Relaxed surfaces of LiNb7O12 (P21/c)

Miller indices refer to the conventional cell with roughly a = 10.9 Å, b = 9.6 Å, c = 10.4 Å, beta = 104.8°. A slab's termination, or an adsorbate's site, needn't be the most stable one. Unless it was free, the lattice is the bulk crystal's, which may come from another functional.

A (010) slab with H2O added as an adsorbate (H2Li4Nb28O49), relaxed in r2SCAN with the first 25 atoms held:
83
Lattice="10.2169 0 0 -2.5917 10.3784 0 0 0 24.3298" pbc="T T F"
O 1.742 3.005 6.232
O 6.673 6.013 6.227
O 9.441 1.491 6.255
O -0.923 4.411 6.288
O -1.028 7.461 6.274
O 6.7 8.8 6.267
O -0.37 10.348 6.384
Nb 8.341 5.955 7.059
Nb -1.902 8.997 7.067
Nb 0.9 1.62 7.266
Nb 8.683 2.799 7.42
Nb 0.893 4.295 7.418
Nb 5.848 7.371 7.477
Nb 0.836 10.336 7.883
Li 4.389 4.221 8.082
O 2.688 10.316 8.227
O 2.608 4.43 8.509
O 7.742 4.466 8.524
O -0.119 5.91 8.49
O -2.492 10.33 8.509
O 7.668 1.387 8.585
O 2.755 1.496 8.594
O 5.058 5.879 8.556
O 0.056 8.844 8.579
O 5.035 8.89 8.621
Li 3.263 6.012 9.219
Nb 6.8 5.948 9.646
Nb 6.757 0.044 9.652
Nb 9.528 1.496 9.749
Nb 1.738 2.983 9.748
Nb 6.856 8.756 9.699
Nb -0.684 4.255 9.767
Nb -0.855 7.445 9.77
O 5.98 1.372 10.824
O 8.571 2.893 10.824
O 8.554 5.912 10.779
O 5.957 7.348 10.83
O 5.833 10.3 10.753
O 0.94 4.434 10.906
O 5.957 4.474 10.862
O -1.691 8.896 10.908
O 3.372 8.922 10.907
O 0.95 1.357 10.956
O 3.452 2.893 10.994
O 3.364 5.921 11.011
O 0.76 7.434 11.024
O 0.759 10.293 11.156
Nb 4.186 7.421 12.037
Nb 4.409 1.548 12.131
Nb 6.815 3.072 12.067
Nb 4.351 4.293 12.087
Nb 1.649 6 12.227
Nb 1.746 8.753 12.249
Nb 1.733 0.051 12.283
Li 8.431 6.054 12.606
O 7.773 1.537 13.08
O 5.26 8.781 13.072
O 7.653 4.495 13.233
O 2.611 1.433 13.298
O 2.628 4.514 13.339
O 4.99 5.975 13.3
O -0.086 8.907 13.291
O -0.067 5.907 13.362
O 2.608 10.334 13.394
O -2.459 10.366 13.519
Nb 5.898 10.329 13.73
Li -0.776 4.174 13.929
Nb 5.966 4.4 14.406
Nb 6.108 1.742 14.504
Nb 3.599 2.89 14.486
Nb 0.727 7.323 14.501
Nb 3.206 6.206 14.593
Nb 2.905 9.224 15.063
O 7.368 0.033 15.285
O 0.45 3.628 15.333
O 4.444 1.471 15.547
O 6.919 3.134 15.549
O 4.186 4.558 15.494
O 3.98 7.732 15.51
H 0.897 4.494 15.582
O 1.551 5.967 15.665
O 1.314 8.848 15.818
H 0.141 3.238 16.156

A (010) slab with H2O added as an adsorbate (H2Li4Nb28O49, net moment 0.1 μB), relaxed in r2SCAN with the first 25 atoms held:
83
Lattice="10.2169 0 0 -2.5917 10.3784 0 0 0 24.3298" pbc="T T F"
O 1.742 3.005 6.232
O 6.673 6.013 6.227
O 9.441 1.491 6.255
O -0.923 4.411 6.288
O -1.028 7.461 6.274
O 6.7 8.8 6.267
O -0.37 10.348 6.384
Nb 8.341 5.955 7.059
Nb -1.902 8.997 7.067
Nb 0.9 1.62 7.266
Nb 8.683 2.799 7.42
Nb 0.893 4.295 7.418
Nb 5.848 7.371 7.477
Nb 0.836 10.336 7.883
Li 4.389 4.221 8.082
O 2.688 10.316 8.227
O 2.608 4.43 8.509
O 7.742 4.466 8.524
O -0.119 5.91 8.49
O -2.492 10.33 8.509
O 7.668 1.387 8.585
O 2.755 1.496 8.594
O 5.058 5.879 8.556
O 0.056 8.844 8.579
O 5.035 8.89 8.621
Li 3.264 6.02 9.207
Nb 6.754 0.038 9.651
Nb 9.53 1.499 9.746
Nb 1.738 2.983 9.748
Nb 6.8 5.944 9.652
Nb 6.856 8.755 9.696
Nb -0.689 4.255 9.759
Nb -0.86 7.443 9.766
O 5.83 10.299 10.716
O 5.986 1.367 10.839
O 8.554 5.911 10.789
O 5.966 7.35 10.841
O 0.959 1.368 10.942
O 8.614 2.893 10.879
O 0.919 4.41 10.938
O 5.984 4.445 10.858
O -1.693 8.894 10.904
O 3.353 8.929 10.894
O 3.455 2.903 10.997
O 3.378 5.929 10.997
O 0.762 7.431 11.006
O 0.749 10.3 11.158
Nb 4.179 7.437 12.029
Nb 4.396 1.549 12.129
Nb 6.819 3.019 12.083
Nb 4.379 4.302 12.075
Nb 1.664 6.01 12.21
Nb 1.726 8.75 12.237
Nb 1.717 0.059 12.299
Li 8.357 6.163 12.63
Li -0.708 4.112 13.141
O 5.182 8.889 13.053
O 7.804 1.495 13.183
O 7.669 4.492 13.187
O 2.598 1.457 13.296
O 2.642 4.523 13.331
O -0.071 5.885 13.307
O 5.019 6.003 13.285
O -0.106 8.906 13.28
O 2.546 10.338 13.407
O 0.115 0.062 13.475
Nb 5.906 10.276 13.911
Nb 6.002 4.421 14.378
Nb 6.084 1.748 14.516
Nb 3.618 2.927 14.49
Nb 0.714 7.267 14.502
Nb 3.207 6.223 14.568
Nb 2.86 9.238 15.055
O 7.189 0.08 15.383
O 6.566 8.605 15.396
O 4.22 4.591 15.474
O 4.031 7.763 15.501
O 4.402 1.5 15.556
O 6.879 3.145 15.559
H 5.67 8.197 15.57
O 1.584 6.001 15.652
O 1.276 8.839 15.804
H 6.9 8.89 16.253

A (010) slab with H2O added as an adsorbate (H2Li4Nb28O49), relaxed in r2SCAN with the first 25 atoms held:
83
Lattice="10.2169 0 0 -2.5917 10.3784 0 0 0 24.3298" pbc="T T F"
O 1.742 3.005 6.232
O 6.673 6.013 6.227
O 9.441 1.491 6.255
O -0.923 4.411 6.288
O -1.028 7.461 6.274
O 6.7 8.8 6.267
O -0.37 10.348 6.384
Nb 8.341 5.955 7.059
Nb -1.902 8.997 7.067
Nb 0.9 1.62 7.266
Nb 8.683 2.799 7.42
Nb 0.893 4.295 7.418
Nb 5.848 7.371 7.477
Nb 0.836 10.336 7.883
Li 4.389 4.221 8.082
O 2.688 10.316 8.227
O 2.608 4.43 8.509
O 7.742 4.466 8.524
O -0.119 5.91 8.49
O -2.492 10.33 8.509
O 7.668 1.387 8.585
O 2.755 1.496 8.594
O 5.058 5.879 8.556
O 0.056 8.844 8.579
O 5.035 8.89 8.621
Li 3.285 6.027 9.193
Nb 6.809 5.988 9.626
Nb 4.18 10.364 9.551
Nb 1.732 2.983 9.718
Nb -0.95 7.401 9.664
Nb 6.872 8.786 9.739
Nb 9.528 1.494 9.763
Nb -0.705 4.261 9.751
O 6.062 1.375 10.845
O 8.56 5.907 10.806
O 5.975 7.372 10.84
O 0.975 1.373 10.931
O 3.494 2.837 10.907
O 8.575 2.905 10.853
O 0.931 4.404 10.916
O 6.004 4.422 10.877
O 0.827 7.39 10.941
O -1.661 8.9 10.922
O 3.448 8.904 10.852
O 0.847 10.333 10.931
O 3.404 5.848 10.993
O 5.863 10.337 11.062
Nb 4.439 1.491 12.034
Nb 4.358 4.219 12.035
Nb 6.823 3.027 12.057
Nb 4.158 7.38 12.054
Nb 1.789 8.772 12.076
Nb -0.776 10.338 12.068
Nb 1.657 6.012 12.15
Li 8.534 5.953 12.632
Nb 5.997 10.307 13.098
O 2.626 1.336 13.2
O 7.854 1.7 13.178
O 2.631 4.471 13.215
O 5.297 8.588 13.164
O 0.018 8.91 13.219
O 5.305 0.011 13.28
O 7.652 4.489 13.31
O 5.02 5.853 13.257
O -2.426 10.317 13.317
O 0.023 5.894 13.407
Li -0.212 4.032 13.877
Nb 5.976 4.351 14.307
Nb 3.286 2.878 14.404
Nb 0.837 7.451 14.394
Nb 6.221 1.493 14.589
Nb 3.341 6.094 14.563
Nb 3.404 8.924 14.597
O 4.969 10.372 14.902
O 1.267 3.214 15.008
O 4.416 1.666 15.3
O 4.147 4.402 15.454
O 4.254 7.423 15.54
O 1.805 8.785 15.543
O 6.705 3.014 15.566
H 0.989 2.554 15.655
O 1.611 5.95 15.689
H 1.311 5.03 15.797

A (010) slab with NH3 added as an adsorbate (H3Li4NNb28O48), relaxed in r2SCAN with the first 25 atoms held:
84
Lattice="10.2169 0 0 -2.5917 10.3784 0 0 0 24.3298" pbc="T T F"
O 1.742 3.005 6.232
O 6.673 6.013 6.227
O 9.441 1.491 6.255
O -0.923 4.411 6.288
O -1.028 7.461 6.274
O 6.7 8.8 6.267
O -0.37 10.348 6.384
Nb 8.341 5.955 7.059
Nb -1.902 8.997 7.067
Nb 0.9 1.62 7.266
Nb 8.683 2.799 7.42
Nb 0.893 4.295 7.418
Nb 5.848 7.371 7.477
Nb 0.836 10.336 7.883
Li 4.389 4.221 8.082
O 2.688 10.316 8.227
O 2.608 4.43 8.509
O 7.742 4.466 8.524
O -0.119 5.91 8.49
O -2.492 10.33 8.509
O 7.668 1.387 8.585
O 2.755 1.496 8.594
O 5.058 5.879 8.556
O 0.056 8.844 8.579
O 5.035 8.89 8.621
Li 3.284 6.022 9.222
Nb 6.776 0.016 9.624
Nb 9.527 1.503 9.735
Nb 1.737 2.985 9.729
Nb -0.698 4.257 9.731
Nb 6.785 5.958 9.651
Nb -0.887 7.424 9.722
Nb 6.858 8.75 9.708
O 5.829 10.304 10.73
O 5.99 1.359 10.846
O 8.548 5.898 10.785
O 0.972 1.364 10.924
O 8.641 2.904 10.923
O 5.992 4.407 10.862
O 5.961 7.355 10.867
O -1.677 8.898 10.904
O 3.392 8.92 10.929
O 3.478 2.897 10.965
O 0.901 4.383 10.957
O 3.436 5.904 11.034
O 0.822 7.403 10.956
O 0.766 10.283 11.123
Nb 4.379 1.53 12.091
Nb 6.817 3.001 12.069
Nb 4.406 4.26 12.094
Nb 4.192 7.444 12.073
Nb 1.705 0.012 12.208
Nb 1.675 5.997 12.17
Nb 1.733 8.72 12.215
Li 8.342 6.125 12.61
Li -0.667 4.069 12.763
O 7.775 1.493 13.208
O 7.672 4.454 13.206
O -0.076 5.852 13.242
O 5.268 8.801 13.208
O 2.583 1.419 13.255
O 2.644 4.476 13.303
O 5.022 5.952 13.311
O -0.113 8.873 13.256
O 0.087 0.048 13.368
O 2.53 10.322 13.391
Nb 5.918 10.304 13.931
Nb 6.024 4.395 14.408
Nb 0.682 7.225 14.442
Nb 6.004 1.724 14.456
Nb 3.532 2.896 14.489
Nb 3.182 6.172 14.562
Nb 2.894 9.158 15.022
O 7.08 0.09 15.369
O 4.316 1.522 15.535
O 4.189 4.54 15.469
O 3.964 7.685 15.539
O 6.831 3.105 15.565
O 1.542 5.957 15.611
O 1.287 8.797 15.749
H -2.292 9.438 15.807
N 6.937 9.657 15.894
H 6.427 8.854 16.254
H 9.433 0.01 16.592
